Relaxed surfaces of Ag4As8Bi7 (P21/m)

Miller indices refer to the conventional cell with roughly a = 4.3 Å, b = 4.2 Å, c = 53.4 Å, beta = 88.7°. A slab's termination, or an adsorbate's site, needn't be the most stable one. Unless it was free, the lattice is the bulk crystal's, which may come from another functional.

A (001) slab (8 Ag, 16 As and 14 Bi atoms), relaxed in RPBE with the first 32 atoms held:
38
Lattice="4.2213 0 0 0 4.4942 0 0 0 66.8232" pbc="T T F"
Ag 3.166 2.272 11.949
Ag 1.055 4.454 11.922
Ag 3.166 0.04 13.945
Ag 1.055 2.222 13.918
Ag 3.166 2.274 15.908
Ag 1.055 0.017 15.971
As 3.166 4.119 18.017
Bi 1.055 2.201 18.637
As 1.055 2.122 21.514
Bi 3.166 0.207 21.767
As 3.166 0.161 24.595
Bi 1.055 2.752 24.891
As 1.055 2.754 27.737
Bi 3.166 0.857 28.066
As 3.166 0.867 30.898
Bi 1.055 3.463 31.232
As 1.055 3.49 34.062
Bi 3.166 1.592 34.414
As 3.166 1.659 37.238
Bi 1.055 4.273 37.601
As 1.055 4.412 40.428
As 3.166 2.853 40.679
Bi 3.166 2.991 43.506
As 1.055 1.111 43.869
Bi 1.055 1.178 46.693
As 3.166 3.774 47.045
Bi 3.166 3.801 49.875
As 1.055 1.903 50.209
Bi 1.055 1.913 53.041
As 3.166 0.016 53.37
Bi 3.166 0.018 56.216
As 1.055 2.609 56.512
Bi 3.166 2.434 7.532
As 1.055 0.548 7.79
Ag 3.166 4.482 9.871
Ag 1.055 2.221 9.969
As 3.166 0.485 59.279
Bi 1.055 2.33 59.307

A (001) slab (8 Ag, 16 As and 14 Bi atoms), relaxed in RPBE with the first 34 atoms held:
38
Lattice="4.2213 0 0 0 4.4942 0 0 0 66.8232" pbc="T T F"
Bi 3.166 2.434 6.282
As 1.055 0.548 6.54
Ag 3.166 4.482 8.621
Ag 1.055 2.221 8.719
Ag 3.166 2.272 10.699
Ag 1.055 4.454 10.672
Ag 3.166 0.04 12.695
Ag 1.055 2.222 12.668
Ag 1.055 0.017 14.721
Ag 3.166 2.274 14.658
As 3.166 4.119 16.767
Bi 1.055 2.201 17.387
As 1.055 2.122 20.264
Bi 3.166 0.207 20.517
As 3.166 0.161 23.345
Bi 1.055 2.752 23.641
As 1.055 2.754 26.487
Bi 3.166 0.857 26.816
As 3.166 0.867 29.648
Bi 1.055 3.463 29.982
As 1.055 3.49 32.812
Bi 3.166 1.592 33.164
As 3.166 1.659 35.988
Bi 1.055 4.273 36.351
As 1.055 4.412 39.178
As 3.166 2.853 39.429
Bi 3.166 2.991 42.256
As 1.055 1.111 42.619
Bi 1.055 1.178 45.443
As 3.166 3.774 45.795
Bi 3.166 3.801 48.625
As 1.055 1.903 48.959
Bi 1.055 1.913 51.791
As 3.166 0.016 52.12
Bi 3.166 4.421 55.129
As 1.055 2.512 55.154
Bi 1.055 2.205 57.964
As 3.166 0.354 58.107

A (001) slab with CO2H added as an adsorbate (16 Ag, 32 As, 28 Bi, 1 C, 1 H and 2 O atoms), relaxed in RPBE with the first 68 atoms held:
80
Lattice="4.2213 4.4942 0 -4.2213 4.4942 0 0 0 66.8232" pbc="T T F"
Bi -1.055 2.434 6.282
Bi -1.055 6.928 6.282
As -3.166 5.042 6.54
As 1.055 5.042 6.54
Ag -1.055 4.482 8.621
Ag 3.166 4.482 8.621
Ag 1.055 2.221 8.719
Ag 1.055 6.715 8.719
Ag -1.055 2.272 10.699
Ag -3.166 4.454 10.672
Ag 1.055 4.454 10.672
Ag -1.055 6.767 10.699
Ag 1.055 2.222 12.668
Ag -1.055 4.534 12.695
Ag 3.166 4.534 12.695
Ag 1.055 6.716 12.668
Ag -1.055 2.274 14.658
Ag -3.166 4.511 14.721
Ag 1.055 4.511 14.721
Ag -1.055 6.768 14.658
As -1.055 4.119 16.767
As 3.166 4.119 16.767
Bi 1.055 2.201 17.387
Bi 1.055 6.695 17.387
As 1.055 2.122 20.264
As 1.055 6.617 20.264
Bi -1.055 4.701 20.517
Bi 3.166 4.701 20.517
As -1.055 4.655 23.345
As 3.166 4.655 23.345
Bi 1.055 2.752 23.641
Bi 1.055 7.246 23.641
As 1.055 2.754 26.487
As 1.055 7.248 26.487
Bi -1.055 5.351 26.816
Bi 3.166 5.351 26.816
As -1.055 5.362 29.648
As 3.166 5.362 29.648
Bi -3.166 3.463 29.982
Bi 1.055 3.463 29.982
As -3.166 3.49 32.812
As 1.055 3.49 32.812
Bi -1.055 1.592 33.164
Bi -1.055 6.086 33.164
As -1.055 1.659 35.988
As -1.055 6.153 35.988
Bi -3.166 4.273 36.351
Bi 1.055 4.273 36.351
As -3.166 4.412 39.178
As 1.055 4.412 39.178
As -1.055 2.853 39.429
As -1.055 7.347 39.429
Bi -1.055 2.991 42.256
Bi -1.055 7.485 42.256
As -3.166 5.606 42.619
As 1.055 5.606 42.619
Bi 1.055 1.178 45.443
Bi 1.055 5.672 45.443
As -1.055 3.774 45.795
As 3.166 3.774 45.795
Bi -1.055 3.801 48.625
Bi 3.166 3.801 48.625
As 1.055 1.903 48.959
As 1.055 6.397 48.959
Bi 1.055 1.913 51.791
Bi 1.055 6.407 51.791
As -1.055 4.511 52.12
As 3.166 4.511 52.12
Bi -1.055 4.504 54.915
Bi 3.157 4.55 55.187
As 1.027 7.11 55.248
As 1.071 2.613 55.259
Bi 0.944 2.458 58.07
Bi 1.165 6.944 58.05
As 3.159 5.005 58.179
As -1.082 5.131 58.337
C -1.18 5.197 60.373
O -0.067 4.635 60.94
O -2.106 5.646 61.023
H -0.196 4.677 61.912

A (001) slab (16 Ag, 32 As and 28 Bi atoms), relaxed in RPBE with the first 68 atoms held:
76
Lattice="4.2213 4.4942 0 -4.2213 4.4942 0 0 0 66.8232" pbc="T T F"
Bi -1.055 2.434 6.282
Bi -1.055 6.928 6.282
As -3.166 5.042 6.54
As 1.055 5.042 6.54
Ag -1.055 4.482 8.621
Ag 3.166 4.482 8.621
Ag 1.055 2.221 8.719
Ag 1.055 6.715 8.719
Ag -1.055 2.272 10.699
Ag -3.166 4.454 10.672
Ag 1.055 4.454 10.672
Ag -1.055 6.767 10.699
Ag 1.055 2.222 12.668
Ag -1.055 4.534 12.695
Ag 3.166 4.534 12.695
Ag 1.055 6.716 12.668
Ag -1.055 2.274 14.658
Ag -3.166 4.511 14.721
Ag 1.055 4.511 14.721
Ag -1.055 6.768 14.658
As -1.055 4.119 16.767
As 3.166 4.119 16.767
Bi 1.055 2.201 17.387
Bi 1.055 6.695 17.387
As 1.055 2.122 20.264
As 1.055 6.617 20.264
Bi -1.055 4.701 20.517
Bi 3.166 4.701 20.517
As -1.055 4.655 23.345
As 3.166 4.655 23.345
Bi 1.055 2.752 23.641
Bi 1.055 7.246 23.641
As 1.055 2.754 26.487
As 1.055 7.248 26.487
Bi -1.055 5.351 26.816
Bi 3.166 5.351 26.816
As -1.055 5.362 29.648
As 3.166 5.362 29.648
Bi -3.166 3.463 29.982
Bi 1.055 3.463 29.982
As -3.166 3.49 32.812
As 1.055 3.49 32.812
Bi -1.055 1.592 33.164
Bi -1.055 6.086 33.164
As -1.055 1.659 35.988
As -1.055 6.153 35.988
Bi -3.166 4.273 36.351
Bi 1.055 4.273 36.351
As -3.166 4.412 39.178
As 1.055 4.412 39.178
As -1.055 2.853 39.429
As -1.055 7.347 39.429
Bi -1.055 2.991 42.256
Bi -1.055 7.485 42.256
As -3.166 5.606 42.619
As 1.055 5.606 42.619
Bi 1.055 1.178 45.443
Bi 1.055 5.672 45.443
As -1.055 3.774 45.795
As 3.166 3.774 45.795
Bi -1.055 3.801 48.625
Bi 3.166 3.801 48.625
As 1.055 1.903 48.959
As 1.055 6.397 48.959
Bi 1.055 1.913 51.791
Bi 1.055 6.407 51.791
As -1.055 4.511 52.12
As 3.166 4.511 52.12
As 1.056 2.537 55.133
Bi -1.055 4.449 55.133
Bi 3.166 4.449 55.133
As 1.055 7.031 55.132
Bi 1.055 2.214 57.94
Bi 1.056 6.709 57.94
As -1.054 4.858 58.134
As 3.166 4.857 58.123

A (001) slab with CO2H added as an adsorbate (16 Ag, 32 As, 28 Bi, 1 C, 1 H and 2 O atoms), relaxed in RPBE with the first 68 atoms held:
80
Lattice="4.2213 4.4942 0 -4.2213 4.4942 0 0 0 66.8232" pbc="T T F"
Bi -1.055 2.434 6.282
Bi -1.055 6.928 6.282
As -3.166 5.042 6.54
As 1.055 5.042 6.54
Ag -1.055 4.482 8.621
Ag 3.166 4.482 8.621
Ag 1.055 2.221 8.719
Ag 1.055 6.715 8.719
Ag -1.055 2.272 10.699
Ag -3.166 4.454 10.672
Ag 1.055 4.454 10.672
Ag -1.055 6.767 10.699
Ag 1.055 2.222 12.668
Ag -1.055 4.534 12.695
Ag 3.166 4.534 12.695
Ag 1.055 6.716 12.668
Ag -1.055 2.274 14.658
Ag -3.166 4.511 14.721
Ag 1.055 4.511 14.721
Ag -1.055 6.768 14.658
As -1.055 4.119 16.767
As 3.166 4.119 16.767
Bi 1.055 2.201 17.387
Bi 1.055 6.695 17.387
As 1.055 2.122 20.264
As 1.055 6.617 20.264
Bi -1.055 4.701 20.517
Bi 3.166 4.701 20.517
As -1.055 4.655 23.345
As 3.166 4.655 23.345
Bi 1.055 2.752 23.641
Bi 1.055 7.246 23.641
As 1.055 2.754 26.487
As 1.055 7.248 26.487
Bi -1.055 5.351 26.816
Bi 3.166 5.351 26.816
As -1.055 5.362 29.648
As 3.166 5.362 29.648
Bi -3.166 3.463 29.982
Bi 1.055 3.463 29.982
As -3.166 3.49 32.812
As 1.055 3.49 32.812
Bi -1.055 1.592 33.164
Bi -1.055 6.086 33.164
As -1.055 1.659 35.988
As -1.055 6.153 35.988
Bi -3.166 4.273 36.351
Bi 1.055 4.273 36.351
As -3.166 4.412 39.178
As 1.055 4.412 39.178
As -1.055 2.853 39.429
As -1.055 7.347 39.429
Bi -1.055 2.991 42.256
Bi -1.055 7.485 42.256
As -3.166 5.606 42.619
As 1.055 5.606 42.619
Bi 1.055 1.178 45.443
Bi 1.055 5.672 45.443
As -1.055 3.774 45.795
As 3.166 3.774 45.795
Bi -1.055 3.801 48.625
Bi 3.166 3.801 48.625
As 1.055 1.903 48.959
As 1.055 6.397 48.959
Bi 1.055 1.913 51.791
Bi 1.055 6.407 51.791
As -1.055 4.511 52.12
As 3.166 4.511 52.12
Bi -1.037 4.445 54.916
Bi 3.16 4.523 55.186
As 1.027 7.077 55.218
As 1.086 2.566 55.25
Bi 1.171 6.905 58.017
Bi 0.96 2.421 58.09
As 3.162 4.968 58.17
As -1.062 5.082 58.215
O -0.827 4.824 60.156
O -2.538 6.19 60.856
C -1.607 5.416 61.052
H -1.303 5.111 62.076

A (001) slab with CO2H added as an adsorbate (16 Ag, 32 As, 28 Bi, 1 C, 1 H and 2 O atoms), relaxed in RPBE with the first 68 atoms held:
80
Lattice="4.2213 4.4942 0 -4.2213 4.4942 0 0 0 66.8232" pbc="T T F"
Bi 1.055 2.33 6.266
As -1.055 4.979 6.294
As 3.166 4.979 6.294
Bi 1.055 6.825 6.266
As 1.055 2.609 9.061
As 1.055 7.103 9.061
Bi -1.055 4.512 9.357
Bi 3.166 4.512 9.357
As -1.055 4.511 12.203
As 3.166 4.511 12.203
Bi 1.055 1.913 12.532
Bi 1.055 6.407 12.532
As 1.055 1.903 15.364
As 1.055 6.397 15.364
Bi -1.055 3.801 15.698
Bi 3.166 3.801 15.698
As -1.055 3.774 18.528
As 3.166 3.774 18.528
Bi 1.055 1.178 18.88
Bi 1.055 5.672 18.88
As -3.166 5.606 21.705
As 1.055 5.606 21.705
Bi -1.055 2.991 22.067
Bi -1.055 7.485 22.067
As -1.055 2.853 24.895
As -1.055 7.347 24.895
As -3.166 4.412 25.145
As 1.055 4.412 25.145
Bi -3.166 4.273 27.972
Bi 1.055 4.273 27.972
As -1.055 1.659 28.335
As -1.055 6.153 28.335
Bi -1.055 1.592 31.16
Bi -1.055 6.086 31.16
As -3.166 3.49 31.511
As 1.055 3.49 31.511
Bi -3.166 3.463 34.341
Bi 1.055 3.463 34.341
As -1.055 5.362 34.675
As 3.166 5.362 34.675
Bi -1.055 5.351 37.507
Bi 3.166 5.351 37.507
As 1.055 2.754 37.836
As 1.055 7.248 37.836
Bi 1.055 2.752 40.682
Bi 1.055 7.246 40.682
As -1.055 4.655 40.978
As 3.166 4.655 40.978
Bi -1.055 4.701 43.806
Bi 3.166 4.701 43.806
As 1.055 2.122 44.059
As 1.055 6.617 44.059
Bi 1.055 2.201 46.936
Bi 1.055 6.695 46.936
As -1.055 4.119 47.556
As 3.166 4.119 47.556
Ag -3.166 4.511 49.602
Ag 1.055 4.511 49.602
Ag -1.055 2.274 49.665
Ag -1.055 6.768 49.665
Ag -1.055 4.534 51.628
Ag 3.166 4.534 51.628
Ag 1.055 2.222 51.656
Ag 1.055 6.716 51.656
Ag -1.055 2.272 53.624
Ag -1.055 6.767 53.624
Ag -3.166 4.454 53.651
Ag 1.055 4.454 53.651
Ag 3.17 4.46 55.634
Ag 1.057 2.229 55.66
Ag -1.057 4.5 55.656
Ag 1.053 6.726 55.668
As 1.021 4.639 57.61
As -3.16 4.663 57.587
Bi -1.061 2.033 58.051
Bi -1.017 6.438 58.515
O 0.498 6.699 60.681
O -1.566 5.81 60.772
C -0.465 6.199 61.316
H -0.39 6.073 62.416
